Relaxed surfaces of Se2Ge2AlNa (R3m)

Miller indices refer to the conventional cell with roughly a = 3.9 Å, c = 31.9 Å. A slab's termination, or an adsorbate's site, needn't be the most stable one. Unless it was free, the lattice is the bulk crystal's, which may come from another functional.

A (0001) slab (4 Al, 8 Ge, 4 Na and 8 Se atoms), relaxed in r2SCAN+rVV10 with the first 12 atoms held:
24
Lattice="4.0428 0 0 0 7.0024 0 0 0 33.1082" pbc="T T F"
Ge 2.021 1.167 11.822
Ge 0 4.668 11.822
Al 2.021 1.167 14.262
Al 0 4.668 14.262
Se 0 0 15.34
Se 2.021 3.501 15.34
Na 0 2.334 17.768
Na 2.021 5.835 17.768
Se 2.021 1.167 19.086
Se 0 4.668 19.086
Ge 2.021 1.167 21.38
Ge 0 4.668 21.38
Na 1.014 0.677 8.172
Na 1.007 4.178 8.172
Se 3.151 2.426 8.746
Se 2.913 5.927 8.746
Ge 3.969 2.347 10.994
Ge 2.095 5.848 10.994
Ge 0 -0.001 22.216
Ge 2.021 3.501 22.216
Al 0 -0.001 24.677
Al 2.021 3.501 24.677
Se 0 2.333 25.672
Se 2.021 5.835 25.672
